Relaxed structures from a DFT study of an N vacancy near the interface of Si3N4 on the polar faces of GaN

They can include metastable forms and reference structures, such as a clean host or a free molecule. Learned potentials proposed many of the starting structures, and made any amorphous part.

A periodic cell (Ga150H42N291Si100, net moment 1 μB), relaxed in HSE06:
583
Lattice="11.0371 11.4701 0 -11.9201 11.4701 0 -0.2932 -0.2245 23.9293" pbc="T T T"
H -4.253 10.311 0.027
H 7.221 10.303 0.031
N -1.753 12.683 0.428
N 9.737 12.681 0.499
N -0.426 18.079 0.512
N 0.005 6.588 0.6
N -2.307 4.388 0.708
N -2.75 15.856 0.653
N 2.164 8.837 0.835
N -0.939 9.616 0.792
N -7.157 11.051 0.809
N 4.325 11.095 0.781
N 1.25 11.89 0.845
N -4.931 13.424 0.827
N 6.561 13.429 0.82
N 3.394 14.19 0.827
N 0.314 15.022 0.806
N -5.786 16.449 0.763
N 5.688 16.455 0.773
N 1.726 20.312 0.843
N -1.376 21.09 0.796
N 0.753 3.528 0.902
N 3.049 5.751 0.889
N -3.177 7.352 0.941
N -6.215 8.066 0.909
N 5.263 8.069 0.887
N -10.222 11.88 0.887
N -8.083 14.151 0.89
N 2.609 17.241 0.874
N -3.615 18.815 0.923
N -4.059 10.396 1.012
N 7.42 10.391 1.016
Ga -3.182 13.954 1.239
Ga -2.245 10.961 1.313
Ga 9.236 10.952 1.334
Ga -0.038 13.139 1.344
Ga 8.306 13.956 1.273
Ga -1.787 19.295 1.343
Ga 0.414 1.645 1.417
Ga 4.748 6.25 1.416
Ga 1.776 7.008 1.379
Ga -1.353 7.829 1.376
Ga 0.841 10.171 1.387
Ga 2.937 12.376 1.436
Ga -6.227 14.636 1.422
Ga 5.251 14.641 1.399
Ga -0.98 16.327 1.388
Ga 4.303 17.725 1.424
Ga 1.325 18.485 1.351
Ga 0.402 21.632 1.409
Ga 2.582 4.061 1.494
Ga -0.541 4.846 1.456
Ga -3.637 5.559 1.469
Ga -7.564 9.312 1.52
Ga 3.917 9.336 1.474
Ga -5.383 11.732 1.472
Ga 6.103 11.739 1.467
Ga -8.533 12.336 1.491
Ga 2.13 15.549 1.453
Ga -4.071 17.02 1.452
Ga -4.482 8.611 1.566
Ga 7.001 8.601 1.555
N -1.375 7.843 3.329
N -2.26 10.936 3.295
N 9.224 10.929 3.307
N -0.09 13.21 3.322
N -3.123 13.973 3.266
N 8.36 13.971 3.281
N -0.959 16.297 3.315
N 1.243 18.555 3.342
N -1.814 19.309 3.306
N 0.364 1.728 3.376
N 2.574 3.994 3.432
N -0.513 4.822 3.367
N -3.605 5.549 3.386
N 4.817 6.311 3.384
N 1.692 7.082 3.36
N -7.57 9.357 3.433
N 3.91 9.36 3.395
N 0.814 10.118 3.358
N -5.384 11.665 3.421
N 6.096 11.663 3.409
N -8.438 12.407 3.435
N 3.033 12.418 3.388
N -6.263 14.731 3.382
N 5.211 14.732 3.36
N 2.12 15.47 3.395
N -4.044 17.014 3.373
N 4.368 17.786 3.389
N 0.377 21.584 3.378
N -4.478 8.613 3.47
N 7.004 8.605 3.458
Ga 0.807 3.502 4.018
Ga -2.273 4.265 3.991
Ga 3.029 5.801 3.989
Ga -0.053 6.597 4.025
Ga -3.133 7.334 4.023
Ga 5.229 8.08 4.048
Ga 2.124 8.858 4.014
Ga -0.95 9.649 3.974
Ga -4.02 10.426 4.015
Ga 7.459 10.419 4.003
Ga 4.34 11.155 4.038
Ga -10.229 11.907 4.011
Ga 1.239 11.922 3.968
Ga -1.83 12.707 3.985
Ga 9.652 12.7 4
Ga -4.904 13.468 3.968
Ga 6.57 13.469 3.95
Ga -8.011 14.198 4.047
Ga 3.456 14.206 4.011
Ga 0.354 14.978 3.984
Ga -2.709 15.735 3.98
Ga -5.814 16.499 4.026
Ga 5.657 16.499 4.017
Ga 2.575 17.274 3.974
Ga -0.496 18.062 4.008
Ga -3.567 18.797 4.012
Ga 1.679 20.32 4.031
Ga -1.386 21.105 3.979
Ga -6.248 8.079 4.068
Ga -7.128 11.149 4.079
N -2.266 4.281 5.934
N -0.955 9.655 5.93
N 7.462 10.415 5.949
N 1.241 11.934 5.941
N -4.912 13.467 5.944
N 6.566 13.468 5.915
N 0.361 14.987 5.941
N -2.707 15.752 5.934
N 2.578 17.279 5.939
N -1.382 21.115 5.933
N -1.379 1.23 5.954
N 0.817 3.514 5.966
N -5.366 5.041 5.955
N 3.031 5.807 5.952
N -0.067 6.584 5.967
N -3.141 7.349 5.959
N -6.251 8.101 5.999
N 5.232 8.097 5.979
N -9.343 8.874 5.976
N 2.132 8.876 5.962
N -4.025 10.42 5.966
N -7.129 11.162 6.018
N 4.34 11.16 5.977
N -10.222 11.927 5.977
N -1.832 12.701 5.951
N -8.008 14.217 5.997
N 3.456 14.22 5.958
N -5.8 16.509 5.968
N -0.506 18.052 5.955
N -3.571 18.813 5.953
Ga 0.389 1.734 6.626
Ga -2.714 2.497 6.571
Ga 2.585 4.028 6.609
Ga -0.501 4.786 6.587
Ga -3.597 5.557 6.561
Ga -6.699 6.304 6.594
Ga 4.792 6.306 6.605
Ga 1.716 7.083 6.585
Ga -1.381 7.884 6.588
Ga -4.476 8.632 6.583
Ga 7.01 8.625 6.562
Ga -7.582 9.375 6.623
Ga 3.902 9.371 6.594
Ga -10.663 10.151 6.625
Ga 0.807 10.157 6.596
Ga -2.265 10.922 6.609
Ga 9.229 10.916 6.591
Ga -5.356 11.689 6.613
Ga 6.119 11.686 6.562
Ga -8.465 12.44 6.64
Ga 3.003 12.441 6.591
Ga -0.066 13.21 6.609
Ga -3.156 13.973 6.593
Ga -6.24 14.727 6.615
Ga 5.227 14.722 6.571
Ga 2.13 15.499 6.585
Ga -0.943 16.264 6.592
Ga -4.035 17.029 6.577
Ga 1.269 18.556 6.593
Ga -1.813 19.348 6.598
N -2.715 2.508 8.514
N -0.493 4.787 8.533
N -3.6 5.574 8.495
N -6.694 6.303 8.538
N 1.716 7.082 8.526
N -1.381 7.914 8.532
N -4.484 8.643 8.526
N 7.011 8.64 8.5
N 3.906 9.359 8.533
N 9.242 10.929 8.539
N 6.108 11.685 8.511
N 3.004 12.447 8.541
N -3.16 13.989 8.548
N 5.218 14.725 8.517
N 2.129 15.501 8.542
N -0.932 16.276 8.545
N -4.043 17.055 8.519
N 1.277 18.569 8.534
N -1.802 19.385 8.546
N 0.405 1.743 8.591
N 2.589 4.033 8.566
N 4.801 6.308 8.553
N -7.582 9.373 8.562
N -10.649 10.159 8.59
N 0.81 10.158 8.563
N -2.27 10.929 8.57
N -5.368 11.687 8.577
N -8.462 12.453 8.594
N -0.058 13.214 8.581
N -6.245 14.737 8.573
Ga -2.28 4.303 9.123
Ga -5.355 5.032 9.139
Ga -0.073 6.6 9.098
Ga -3.151 7.362 9.116
Ga -6.246 8.093 9.142
Ga 5.261 8.096 9.14
Ga 7.464 10.427 9.118
Ga 4.328 11.157 9.125
Ga 6.553 13.469 9.139
Ga -2.716 15.794 9.146
Ga -0.491 18.084 9.145
Ga -3.574 18.847 9.126
Ga -1.381 1.248 9.172
Ga 0.842 3.529 9.236
Ga 3.035 5.811 9.202
Ga -9.341 8.869 9.226
Ga 2.134 8.865 9.165
Ga -4.038 10.413 9.197
Ga -7.153 11.155 9.196
Ga 1.265 11.927 9.24
Ga -1.835 12.717 9.196
Ga -4.922 13.473 9.207
Ga -8.015 14.237 9.237
Ga 3.451 14.231 9.185
Ga 0.388 14.999 9.235
Ga -5.791 16.518 9.205
Ga 2.571 17.28 9.191
Ga -0.943 9.685 9.255
Ga -10.206 11.924 9.284
Ga -1.363 21.163 9.273
N -2.296 4.338 11.048
N -0.106 6.623 11.009
N -3.147 7.381 11.03
N 7.473 10.464 11.046
N -3.554 18.891 11.041
N -1.391 1.285 11.103
N -5.343 5.004 11.083
N -6.233 8.059 11.077
N 5.305 8.082 11.087
N 2.144 8.833 11.109
N -7.189 11.111 11.135
N 4.301 11.113 11.058
N -1.859 12.741 11.141
N 6.55 13.467 11.09
N 3.448 14.236 11.136
N -2.728 15.851 11.073
N 2.565 17.282 11.134
N -0.49 18.123 11.064
N 0.841 3.557 11.23
N 3.038 5.826 11.151
N -9.325 8.846 11.184
N -4.055 10.414 11.172
N 1.281 11.913 11.212
N -4.922 13.469 11.179
N -8.014 14.253 11.196
N 0.382 15.014 11.234
N -5.783 16.511 11.18
N -0.946 9.743 11.281
N -10.193 11.916 11.26
N -1.343 21.237 11.293
Ga -0.538 4.861 11.64
Ga 6.07 11.662 11.61
Ga -2.714 2.559 11.689
Ga -3.617 5.625 11.709
Ga -6.682 6.261 11.698
Ga 1.634 7.037 11.683
Ga -1.403 7.897 11.718
Ga -4.482 8.596 11.704
Ga 7.058 8.681 11.676
Ga 3.945 9.306 11.656
Ga -5.441 11.661 11.737
Ga -3.139 14.075 11.726
Ga 5.222 14.705 11.722
Ga -0.958 16.362 11.667
Ga -4.036 17.161 11.748
Ga -1.801 19.402 11.75
Ga 0.367 1.738 11.836
Ga 4.814 6.336 11.799
Ga -7.542 9.295 11.752
Ga 9.166 11.039 11.817
Ga 3.061 12.436 11.81
Ga -0.077 13.193 11.83
Ga -6.249 14.726 11.795
Ga 1.245 18.534 11.822
Ga 2.609 4.08 11.938
Ga 0.906 10.116 11.896
Ga -2.351 11.021 11.851
Ga -8.429 12.452 11.883
Ga 2.166 15.53 11.902
Ga -10.538 10.124 12.009
H 0.224 1.558 13.38
H 3.377 12.511 13.382
H -0.183 12.957 13.376
N 7.4 8.87 13.545
N 5.929 11.492 13.469
H -8.224 12.6 13.459
N -2.625 2.885 13.563
N -0.743 5.13 13.577
N -3.428 5.741 13.634
N -6.466 6.09 13.593
N 1.286 7.047 13.594
N -1.515 7.774 13.611
N -4.498 8.262 13.589
N 3.921 8.767 13.596
N -5.78 11.567 13.58
N -2.981 14.498 13.576
N -1.126 16.703 13.6
N -1.81 19.351 13.647
N 4.896 6.196 13.713
N -7.403 8.684 13.743
N -3.82 17.431 13.66
N 1.005 18.595 13.749
N 2.923 4.257 13.834
N 1.458 9.776 13.796
N 8.659 11.462 13.847
N 5.179 14.589 13.782
N 2.524 15.729 13.776
N -2.865 11.507 13.941
N -6.34 14.662 13.946
H -0.068 4.477 13.999
H 4.029 9.688 14.04
N -9.883 9.83 13.968
H 6.142 14.877 13.992
H -0.488 16.009 14.016
Si -2.388 4.509 14.081
Si -3.101 7.385 14.149
H -7.187 9.612 14.133
Si -2.791 16.154 14.101
Si -0.287 6.762 14.242
Si -5.983 7.596 14.187
Si 2.251 8.281 14.181
Si 7.164 10.478 14.163
H -5.372 14.936 14.15
Si -3.432 19.107 14.174
Si 4.126 16.092 14.331
Si -0.615 18.322 14.282
H 9.422 11.011 14.393
H 0.033 14.101 14.435
Si -7.41 16.134 14.396
H 0.466 2.651 14.49
H -2.13 11.004 14.479
Si 5.335 12.794 14.459
Si 1.962 19.819 14.482
Si -4.483 11.231 14.639
Si -6.244 12.874 14.647
Si 4.786 7.591 14.697
Si 8.369 13.074 14.708
Si -3.029 13.233 14.732
N 0.132 14.852 15.12
N 0.534 3.393 15.189
Si 0.938 10.519 15.173
Si 1.745 15.374 15.247
Si 2.141 3.94 15.324
Si -10.527 10.623 15.272
N -4.599 12.888 15.332
N 1.214 12.16 15.54
N -10.339 12.304 15.533
N 6.803 13.015 15.456
N 3.127 7.653 15.67
N -0.718 10.588 15.696
N -2.697 15.789 15.749
N -1.192 22.137 15.685
N -2.306 4.304 15.751
N 4.442 12.054 15.812
N 2.917 14.209 15.831
N -1.383 1.798 15.892
N -5.772 7.653 15.896
N -3.004 7.856 15.853
N -4.877 10.193 15.914
N 6.951 10.386 15.87
N -7.22 12.01 15.928
N -1.729 13.26 15.914
N -3.431 19.423 15.881
N -0.404 6.746 16.01
N 5.666 7.947 15.998
N -8.586 14.315 15.976
N -0.831 18.257 16.026
N 4.59 5.013 16.127
Si -1.273 14.907 16.146
N 4.269 16.294 16.067
Si -0.906 3.43 16.171
N -8.661 8.039 16.172
Si 2.746 12.61 16.231
Si -0.062 0.819 16.286
H -2.426 5.118 16.336
Si -0.441 12.2 16.305
Si -8.85 12.707 16.321
N 1.903 5.289 16.415
Si -4.431 8.601 16.422
Si 7.029 8.741 16.44
H -2.839 16.535 16.419
N 1.504 16.721 16.38
Si 6.182 11.792 16.531
N 1.445 9.651 16.647
Si 3.361 6.147 16.676
Si 3.104 9.139 16.762
Si -1.662 7.574 16.893
Si -7.088 7.931 16.89
N -10.154 10.038 16.907
Si -6.193 10.881 16.909
Si -2.123 19.069 16.906
Si 4.077 14.809 16.952
H -5.616 13.697 17.116
Si -7.531 15.024 17.121
Si 0.046 17.212 17.142
Si 0.45 5.709 17.206
Si 3 16.865 17.181
Si -0.142 10.061 17.267
H 6.196 14.121 17.342
Si -0.771 21.676 17.304
N -7.215 9.585 17.505
N -0.455 4.17 17.625
Si -8.946 9.159 17.604
N -0.85 15.675 17.589
N 5.281 13.892 17.724
H -4.696 6.086 17.82
N -6.342 13.947 17.789
H -5.165 17.555 17.821
N -1.073 8.866 17.937
N 2.378 12.775 17.91
N -0.091 0.333 18.013
N -0.398 11.68 18.009
N -9.28 12.745 17.977
N -1.558 20.378 17.954
N -2.094 6.421 18.08
N -4.378 8.784 18.137
N 7.222 8.964 18.133
N -2.566 17.899 18.086
N 3.628 18.165 18.084
N -5.077 11.609 18.166
N 6.72 11.851 18.215
N 3.045 15.471 18.177
N 3.745 6.583 18.31
H -9.895 12.003 18.276
N 3.339 3.965 18.403
H 2.03 11.966 18.405
H -3.106 13.507 18.55
N 0.136 18.18 18.592
N 0.582 6.671 18.666
Si -3.572 5.985 18.764
Si 3.599 8.22 18.814
H 8.285 13.479 18.815
Si -4.057 17.478 18.792
Si -4.083 10.373 18.869
Si 7.542 10.488 18.891
Si 2.258 14.177 18.913
Si -1.49 3.846 19.04
N -2.219 13.623 19.032
Si -1.877 15.33 19.008
Si -6.045 12.72 19.143
Si 5.569 12.845 19.15
Si -9.302 14.054 19.056
N -1.822 2.171 19.185
N -3.192 4.399 19.281
N -9.358 8.808 19.334
N -3.617 15.885 19.315
Si 3.803 5.24 19.433
Si -0.951 6.459 19.387
N -2.446 10.65 19.446
Si -1.467 12.109 19.373
Si -1.389 17.949 19.364
Si -1.013 0.693 19.471
N 9.12 10.688 19.542
Si 6.557 8.321 19.593
Si -1.31 9.261 19.628
Si -1.759 20.74 19.649
Si -4.955 8.127 19.697
N 4.883 8.523 19.847
N 2.197 8.558 19.771
Si 3.826 17.756 19.805
N 4.624 11.542 19.887
N 0.835 14.457 19.898
Si 1.143 18.698 19.924
N 1.196 2.858 20.024
N -6.947 11.355 19.956
N -0.661 4.902 20.106
Si 1.522 7.029 20.149
N -6.587 16.134 20.147
N -1.027 16.406 20.054
N -3.974 6.845 20.231
N -6.566 7.929 20.245
N -8.151 13.667 20.247
N 3.31 13.814 20.193
N 4.969 16.402 20.178
N 2.119 17.309 20.246
N -4.54 18.418 20.209
N -1.572 7.746 20.327
N -4.803 9.75 20.309
N 6.795 9.914 20.329
N -2.06 19.215 20.303
Si -4.4 4.105 20.449
N 2.353 5.52 20.387
N -5.475 13.801 20.419
N 5.941 14.007 20.391
Si -4.858 15.427 20.391
N 1.75 11.74 20.494
N 0.026 9.834 20.628
Si -9.743 9.99 20.603
N -9.787 11.707 20.562
Si 0.658 16.084 20.569
N -0.438 21.28 20.646
Si 0.949 4.464 20.677
Si 1.781 9.995 20.702
Si -6.67 9.714 20.799
Si 4.96 10.027 20.761
Si 3.367 12.222 20.81
Si 4.426 14.872 20.772
Si -8.155 12.083 20.863
Si -6.977 14.615 20.888
Si 0.726 13.041 21.015
H -0.335 10.681 21.084
N -0.894 12.376 21.108
N -0.464 0.861 21.235
Si 1.137 1.496 21.157
H -0.805 22.084 21.169
Si -3.276 18.844 21.446
Si -2.786 7.349 21.473
N 0.233 18.789 21.529
H -0.297 19.659 21.489
H 0.165 8.143 21.604
N 0.641 7.245 21.69
N -8.305 9.848 21.681
N 3.273 10.025 21.681
Si -4.193 10.065 21.916
Si 7.361 10.133 21.945
N -3.522 11.714 22.126
N -4.591 15.744 22.129
N -4.131 4.32 22.185
N 7.973 11.77 22.209
N -3.27 8.713 22.33
N 8.219 8.734 22.343
H -4.339 12.291 22.346
N 0.305 16.268 22.282
N -2.417 17.471 22.327
N 0.657 4.735 22.381
N -1.977 5.997 22.401
N -5.921 10.113 22.403
N 5.632 10.262 22.399
N 4.062 15.16 22.427
H 5.423 6.054 22.513
N -7.847 12.338 22.53
N 3.702 12.469 22.477
Si -2.096 12.696 22.478
N 1.243 13.762 22.505
N -1.814 14.47 22.495
N -7.361 14.993 22.502
Si -1.645 1.23 22.565
N 1.676 2.251 22.612
N -1.384 2.981 22.579
H -5.972 6.151 22.584
H 7.17 12.281 22.585
Si -0.64 17.672 22.611
Si -0.238 6.153 22.732
Si -2.977 15.836 22.8
Si -2.532 4.363 22.864
Si -6.145 16.156 22.945
Si -7.395 10.769 22.993
Si 4.132 10.896 22.972
Si 2.991 13.907 23.031
Si -0.071 14.793 23.011
Si 5.34 16.218 22.956
Si 0.347 3.275 23.122
Si -8.499 13.806 23.106
H 1.916 8.597 23.745
H -1.309 9.366 23.703
H -1.734 20.855 23.707
H -6.472 7.897 23.821
H 5.01 7.882 23.799
H -3.95 18.749 23.844
H 1.494 20.101 23.753
H -3.51 7.282 23.86
